Relaxed point defects in AlInGa2As4 (I-42m)

Each is one defect in a periodic cell, named by the atoms that it adds and removes. Nearby atoms may have rearranged, and its site needn't be the most stable one. Unless it was free, the lattice is the bulk crystal's, which may come from another functional.

As in place of one Ga atom (Al16As65Ga31In16, charge +2), relaxed in r2SCAN+rVV10:
128
Lattice="11.5102 11.5102 0 -11.5102 11.5102 0 0 11.5102 11.5228" pbc="T T T"
In -2.873 8.64 0.004
Al -5.747 11.514 0.004
Al 0.004 11.514 0.004
In -2.873 14.388 0.006
In 2.876 14.381 0.006
Al -0.002 17.264 0.004
Al 5.753 17.26 0.005
In 2.876 20.126 0.002
As -1.39 4.39 1.478
As -4.377 7.112 1.495
As 1.366 7.143 1.492
As -7.127 10.146 1.487
As -1.368 10.15 1.494
As 4.387 10.145 1.5
As -10.111 12.874 1.474
As -4.387 12.874 1.499
As 1.364 12.875 1.501
As 7.101 12.873 1.504
As -7.095 15.9 1.492
As -1.364 15.899 1.497
As 4.388 15.9 1.496
As -4.384 18.631 1.504
As 1.367 18.625 1.5
As -1.36 21.636 1.49
Ga 2.902 5.787 2.812
Ga 8.608 11.474 2.821
Ga 5.756 8.631 2.871
Ga 0.002 8.654 2.878
Ga -2.876 11.516 2.884
Ga 2.872 11.513 2.878
Ga -5.732 14.387 2.883
Ga 0.001 14.388 2.88
Ga 5.736 14.388 2.884
Ga -2.873 17.263 2.879
Ga 2.875 17.261 2.884
Ga 8.602 17.29 2.949
Ga 0 20.122 2.88
Ga 5.757 20.142 2.892
Ga 2.911 22.996 2.945
As 0.002 25.889 2.881
As -1.513 7.293 4.269
As -4.245 10.005 4.259
As 1.513 10 4.261
As -7.247 13.026 4.272
As -1.51 13.022 4.265
As 4.239 13.019 4.269
As -10.004 15.783 4.276
As -4.237 15.754 4.262
As 1.512 15.751 4.26
As 7.246 15.752 4.269
As -7.273 18.763 4.274
As -1.512 18.773 4.268
As 4.243 18.773 4.263
As -4.24 21.513 4.272
As 1.511 21.488 4.261
As -1.518 24.502 4.298
Al 2.872 8.638 5.755
In -0.004 11.51 5.756
In 5.741 11.508 5.759
Al -2.874 14.385 5.757
Al 2.875 14.392 5.756
Al 8.615 14.448 5.788
In -5.744 17.257 5.762
In 0.004 17.259 5.758
In 5.745 17.279 5.778
In 11.448 17.302 5.803
Al -2.874 20.136 5.76
Al 2.889 20.134 5.769
Al 8.618 20.16 5.771
In 0.057 22.978 5.808
In 5.764 23.008 5.779
Al 2.887 25.846 5.782
As 1.513 13.02 7.249
As -7.283 15.76 7.246
As -4.233 24.519 7.244
As -1.511 10.003 7.259
As -4.245 13.029 7.255
As 4.243 15.748 7.256
As -1.513 15.753 7.256
As -9.991 18.776 7.257
As -4.242 18.776 7.26
As 1.51 18.774 7.253
As 7.267 18.782 7.26
As -7.27 21.502 7.261
As -1.522 21.502 7.27
As 4.242 21.507 7.263
As 1.512 24.531 7.284
As -1.515 27.266 7.291
Ga 2.873 11.513 8.631
Ga 0.001 14.388 8.618
Ga 5.761 14.402 8.637
Ga -2.871 17.26 8.637
Ga 2.893 17.277 8.626
Ga -5.756 20.142 8.643
Ga 5.755 20.146 8.643
Ga 11.5 20.15 8.646
Ga 8.619 23.014 8.628
Ga 5.746 25.895 8.637
Ga 8.625 17.283 8.658
Ga 0.009 20.135 8.651
Ga -2.872 23.025 8.653
Ga 2.89 23.01 8.657
Ga 0 25.901 8.667
Ga 2.875 28.771 8.65
As -1.366 12.876 9.997
As -4.387 15.904 10.028
As 1.372 15.899 9.999
As -7.115 18.626 10.023
As -1.372 18.614 10.042
As 4.393 18.631 10.019
As -10.132 21.664 10.04
As -4.389 21.653 10.028
As 1.363 21.654 10.031
As 7.12 21.656 10.027
As -7.115 24.374 10.016
As -1.365 24.385 10.029
As 4.389 24.389 10.027
As -4.383 27.408 10.031
As 1.368 27.411 10.035
As -1.36 30.143 10.028
In 2.92 14.445 11.478
Al 0.061 17.278 11.501
Al 5.769 17.282 11.512
In 8.621 20.132 11.509
In 2.894 20.153 11.507
Al 5.745 23.011 11.516
Al 11.456 23.008 11.498
In 8.595 25.838 11.486

Ga in place of one As atom (Al16As63Ga33In16, charge -2), relaxed in r2SCAN+rVV10:
128
Lattice="11.5102 11.5102 0 -11.5102 11.5102 0 0 11.5102 11.5228" pbc="T T T"
In -2.827 2.881 0.008
In 2.882 8.621 0.004
In -8.632 8.682 0.01
In -2.886 14.386 0.003
Al -5.757 17.261 0.011
In -2.885 20.132 0.018
In -8.726 14.304 0.122
As -1.354 4.405 1.519
As -4.389 7.118 1.5
As 1.371 7.109 1.501
As -1.365 10.145 1.492
As 4.397 10.148 1.491
As -7.104 10.15 1.526
Ga -10.203 12.799 1.494
As -4.397 12.878 1.502
As 1.369 12.877 1.496
As 7.136 12.88 1.492
As -7.11 15.905 1.476
As -1.363 15.906 1.489
As 4.394 15.905 1.49
As -4.396 18.623 1.501
As 1.368 18.644 1.493
As -1.379 21.643 1.472
Ga -8.684 11.58 2.816
Ga -11.428 14.331 2.803
Ga -2.87 5.754 2.86
Ga -5.75 8.635 2.862
Ga 0.007 8.627 2.877
Ga -2.882 11.515 2.88
Ga 2.884 11.513 2.883
Ga -5.771 14.403 2.887
Ga 0.003 14.394 2.879
Ga 5.77 14.391 2.875
Ga -8.613 17.246 2.887
Ga -2.875 17.276 2.885
Ga 2.877 17.278 2.875
Ga -5.742 20.147 2.887
Ga 0.013 20.177 2.882
Ga -2.845 23.035 2.886
As -1.506 7.261 4.266
As -4.241 9.995 4.263
As 1.517 9.999 4.265
As -7.251 13.019 4.275
As -1.507 13.026 4.27
As 4.253 13.026 4.268
As -9.996 15.759 4.264
As -4.233 15.759 4.262
As 1.515 15.76 4.262
As 7.277 15.755 4.262
As -7.259 18.787 4.268
As -1.502 18.789 4.26
As 4.25 18.78 4.268
As -4.231 21.519 4.257
As 1.552 21.495 4.264
As -1.51 24.569 4.265
Al -8.615 14.403 5.743
In 0.01 23.022 5.707
Al -2.87 8.634 5.751
In -5.757 11.523 5.754
In 0.006 11.512 5.77
Al -2.873 14.401 5.765
Al 2.88 14.392 5.765
In -11.487 17.252 5.751
In -5.749 17.268 5.762
In 0 17.277 5.764
In 5.753 17.255 5.758
Al -8.621 20.147 5.768
Al 2.863 20.136 5.765
Al -2.87 20.152 5.76
In -5.742 23.019 5.767
Al -2.877 25.878 5.761
As -4.246 13.03 7.247
As -9.994 18.773 7.248
As 7.268 18.778 7.248
As -1.496 21.523 7.247
As 1.518 24.535 7.238
As -1.513 9.994 7.254
As 1.516 13.027 7.26
As -7.261 15.759 7.268
As -1.501 15.756 7.263
As 4.244 15.753 7.267
As -4.237 18.786 7.258
As 1.519 18.774 7.263
As -7.267 21.521 7.267
As 4.246 21.505 7.254
As -4.242 24.54 7.262
As -1.512 27.263 7.253
Ga -2.888 11.52 8.623
Ga -5.746 14.398 8.643
Ga -8.623 17.277 8.642
Ga -2.871 17.269 8.644
Ga -11.498 20.136 8.63
Ga -5.755 20.15 8.646
Ga 0 20.148 8.633
Ga 5.753 20.144 8.641
Ga -2.873 23.02 8.633
Ga 2.879 23.025 8.631
Ga 0.005 25.896 8.63
Ga -2.874 28.772 8.639
Ga 0.012 14.401 8.668
Ga 2.864 17.257 8.655
Ga -8.621 23.037 8.674
Ga -5.765 25.878 8.656
As -1.385 12.857 9.985
As -4.375 15.896 10.038
As 1.4 15.893 10.041
As -7.128 18.647 10.036
As -1.358 18.638 10.022
As 4.396 18.628 10.022
As -10.166 21.644 10.001
As -4.387 21.667 10.03
As 1.374 21.655 10.029
As 7.125 21.652 10.024
As -7.132 24.427 10.047
As -1.363 24.39 10.023
As 4.394 24.389 10.02
As -4.39 27.412 10.026
As 1.37 27.412 10.024
As -1.368 30.142 10.018
Al 0.004 11.528 11.506
Al 0.003 17.248 11.514
Al -5.749 17.275 11.514
In -2.882 20.14 11.518
Al -5.78 23.026 11.519
Al 0.001 23.022 11.519
Al 5.767 23.028 11.52
In 2.882 25.9 11.519
Al 0.006 28.788 11.518
